Relaxed structures: I-42m Ag2BaGeS4(110) on P63/mmc MoTe2(0001)

2 cells of Ag2BaGeS4(110) on 7 of MoTe2(0001), with [1-1-1] along [1-100]; the film is strained by +3.1% and −4.1% in the plane and +0.4% along its normal. The learned potential PET-MAD placed the film on the substrate, for up to three pairs of terminations. DFT then relaxed up to 6 Å on each side of the interface, with the rest of the substrate held and the rest of the film rigid, and the same atoms of each slab alone.

The interface (20 Ag, 10 Ba, 10 Ge, 28 Mo, 40 S and 56 Te atoms), relaxed in r2SCAN+rVV10:
164
Lattice="0 6.1415 0 -12.4104 -3.0708 0 0 0 64" pbc="T T F"
Te -10.642 -2.047 6.524
Te -8.87 1.024 6.524
Te -5.324 1.024 6.524
Te -1.778 1.024 6.524
Te -7.097 4.094 6.524
Te -3.551 4.094 6.524
Te -0.005 4.094 6.524
Mo -8.872 -1.023 8.314
Mo -5.326 -1.023 8.314
Mo -10.644 2.048 8.314
Mo -7.099 2.048 8.314
Mo -3.553 2.048 8.314
Mo -0.007 2.048 8.314
Mo -1.78 5.119 8.314
Te -10.643 -2.047 10.108
Te -8.87 1.023 10.108
Te -5.325 1.024 10.108
Te -1.779 1.024 10.108
Te -7.098 4.094 10.108
Te -3.552 4.094 10.108
Te -0.006 4.094 10.108
Te -8.865 -1.024 13.586
Te -5.319 -1.024 13.586
Te -10.637 2.047 13.586
Te -7.092 2.047 13.586
Te -3.546 2.047 13.586
Te 0 2.047 13.586
Te -1.773 5.118 13.586
Mo -10.637 -2.047 15.381
Mo -8.865 1.024 15.381
Mo -5.319 1.024 15.381
Mo -1.773 1.024 15.381
Mo -7.092 4.094 15.381
Mo -3.546 4.094 15.381
Mo 0 4.094 15.381
Te -8.865 -1.024 17.176
Te -5.319 -1.024 17.176
Te -10.637 2.047 17.176
Te -7.092 2.047 17.176
Te -3.546 2.047 17.176
Te 0 2.047 17.176
Te -1.773 5.118 17.176
Te -10.637 -2.047 20.705
Te -8.865 1.024 20.705
Te -5.319 1.024 20.705
Te -1.773 1.024 20.705
Te -7.092 4.094 20.705
Te -3.546 4.094 20.705
Te 0 4.094 20.705
Mo -8.865 -1.024 22.501
Mo -5.319 -1.024 22.501
Mo -10.637 2.047 22.501
Mo -7.092 2.047 22.501
Mo -3.546 2.047 22.501
Mo 0 2.047 22.501
Mo -1.773 5.118 22.501
Te -10.637 -2.047 24.296
Te -8.865 1.024 24.296
Te -5.319 1.024 24.296
Te -1.773 1.024 24.296
Te -7.092 4.094 24.296
Te -3.546 4.094 24.296
Te 0 4.094 24.296
Te -12.407 -1.031 27.777
Te -8.854 -1.02 27.769
Te -5.32 -1.001 27.791
Te -10.633 2.043 27.78
Te -7.078 2.06 27.804
Te -3.541 2.062 27.788
Te -1.781 5.131 27.761
Mo -10.616 -2.037 29.569
Mo -8.857 1.006 29.576
Mo -5.296 1.038 29.597
Mo -1.768 1.017 29.575
Mo -7.098 4.123 29.586
Mo -3.538 4.123 29.572
Mo -0.03 4.093 29.555
Te -10.655 2.031 31.3
Te -12.403 -1.034 31.363
Te -8.868 -1.021 31.4
Te -5.315 -1.016 31.387
Te -7.084 2.07 31.363
Te -3.516 2.086 31.357
Te -1.771 5.128 31.387
Ag -12.265 -2.022 33.968
Ag -6.337 2.178 34.027
S -4.323 0.768 34.395
S -10.44 2.475 34.412
S -1.159 1.085 36.077
Ge -3.318 1.723 36.114
S -3.443 3.921 36.088
S -9.619 -0.628 36.156
S -7.378 2.595 36.218
Ge -9.512 3.312 36.22
Ba -6.383 -0.563 36.342
Ba -0.197 4.122 36.274
S -4.177 0.976 38.042
S -10.464 2.552 38.085
Ag -12.261 -1.924 38.58
Ag -9.755 -0.1 38.591
Ag -6.002 2.619 38.615
Ag -3.523 4.474 38.554
S -7.303 -1.42 39.224
S -1.11 3.224 39.202
Ge -6.283 -0.681 41.037
S -0.242 -0.007 41.036
S -10.38 0.106 41.035
S -6.448 1.528 41.036
Ba -3.177 1.614 41.036
Ba -9.382 3.149 41.036
Ge -0.077 3.925 41.037
S -4.175 4.713 41.035
S -7.28 -1.408 42.878
S -1.075 3.199 42.878
Ag -9.379 0.079 43.433
Ag -3.174 4.685 43.433
Ag -0.069 0.843 43.477
Ag -6.274 2.378 43.477
S -4.177 0.896 44.033
S -10.382 2.432 44.033
S -9.55 -0.775 45.875
Ba -6.279 -0.69 45.875
S -1.072 0.874 45.874
Ge -3.18 1.622 45.876
S -7.277 2.41 45.874
Ge -9.385 3.158 45.876
S -3.345 3.831 45.875
Ba -0.074 3.917 45.875
S -4.178 0.895 47.717
S -10.383 2.431 47.717
Ag -9.377 0.075 48.316
Ag -0.071 0.847 48.272
Ag -6.276 2.382 48.272
Ag -3.172 4.681 48.316
S -7.28 -1.407 48.872
S -1.075 3.2 48.872
Ge -6.283 -0.681 50.715
S -0.242 -0.007 50.714
S -10.38 0.106 50.713
S -6.448 1.528 50.714
Ba -3.177 1.614 50.714
Ba -9.382 3.149 50.714
Ge -0.077 3.925 50.715
S -4.175 4.713 50.713
S -7.31 -1.395 52.538
S -1.105 3.212 52.538
Ag -12.211 -1.973 53.079
Ag -6.006 2.634 53.079
Ag -9.745 -0.143 53.175
Ag -3.54 4.463 53.175
S -4.252 0.95 53.728
S -10.457 2.486 53.728
S -1.19 1.008 55.42
S -7.395 2.544 55.42
Ba -6.349 -0.599 55.464
Ba -0.144 4.007 55.464
S -9.61 -0.714 55.625
Ge -3.31 1.683 55.625
Ge -9.515 3.218 55.625
S -3.405 3.892 55.625
Ag -12.164 -2.304 57.283
Ag -5.959 2.303 57.283
S -4.123 0.805 57.482
S -10.329 2.34 57.482

The strained slab of I-42m Ag2BaGeS4(110) alone (20 Ag, 10 Ba, 10 Ge and 40 S atoms), relaxed in r2SCAN+rVV10:
80
Lattice="0 6.1415 0 -12.4104 -3.0708 0 0 0 38.4" pbc="T T F"
S -4.121 0.813 7.59
S -10.327 2.349 7.59
Ag -12.168 -2.303 7.787
Ag -5.962 2.303 7.787
Ge -3.309 1.69 9.45
Ge -9.514 3.225 9.45
S -9.608 -0.707 9.452
S -3.403 3.899 9.452
Ba -6.348 -0.592 9.616
Ba -0.143 4.014 9.616
S -1.189 1.018 9.652
S -7.394 2.553 9.652
S -4.25 0.957 11.349
S -10.456 2.492 11.349
Ag -9.742 -0.141 11.902
Ag -3.536 4.465 11.902
Ag -12.206 -1.969 11.998
Ag -6.001 2.637 11.998
S -7.304 -1.396 12.543
S -1.099 3.21 12.543
Ge -6.277 -0.684 14.364
S -0.237 -0.01 14.363
S -10.374 0.104 14.363
S -6.442 1.525 14.363
Ba -3.171 1.611 14.364
Ba -9.376 3.146 14.364
Ge -0.072 3.922 14.364
S -4.169 4.71 14.363
S -7.275 -1.41 16.206
S -1.07 3.196 16.206
Ag -9.373 0.076 16.761
Ag -0.064 0.84 16.805
Ag -6.269 2.375 16.805
Ag -3.168 4.682 16.761
S -4.172 0.894 17.361
S -10.377 2.429 17.361
S -9.545 -0.778 19.202
Ba -6.274 -0.692 19.203
S -1.067 0.872 19.202
Ge -3.175 1.619 19.203
S -7.272 2.407 19.202
Ge -9.38 3.155 19.203
S -3.34 3.829 19.202
Ba -0.069 3.914 19.203
S -4.172 0.893 21.045
S -10.377 2.428 21.045
Ag -9.371 0.072 21.644
Ag -0.066 0.844 21.6
Ag -6.271 2.379 21.6
Ag -3.166 4.678 21.644
S -7.274 -1.409 22.2
S -1.069 3.197 22.2
Ge -6.277 -0.684 24.042
S -0.237 -0.01 24.041
S -10.374 0.104 24.041
S -6.442 1.525 24.041
Ba -3.171 1.611 24.041
Ba -9.376 3.146 24.041
Ge -0.072 3.922 24.042
S -4.169 4.71 24.041
S -7.305 -1.397 25.865
S -1.099 3.209 25.865
Ag -12.206 -1.975 26.407
Ag -6.001 2.631 26.407
Ag -9.74 -0.146 26.502
Ag -3.535 4.46 26.502
S -4.246 0.948 27.055
S -10.451 2.483 27.055
S -1.184 1.005 28.748
S -7.389 2.541 28.748
Ba -6.344 -0.602 28.791
Ba -0.138 4.005 28.791
S -9.605 -0.717 28.953
Ge -3.305 1.68 28.952
Ge -9.51 3.215 28.952
S -3.4 3.889 28.953
Ag -12.159 -2.306 30.611
Ag -5.953 2.3 30.611
S -4.118 0.802 30.81
S -10.323 2.338 30.81
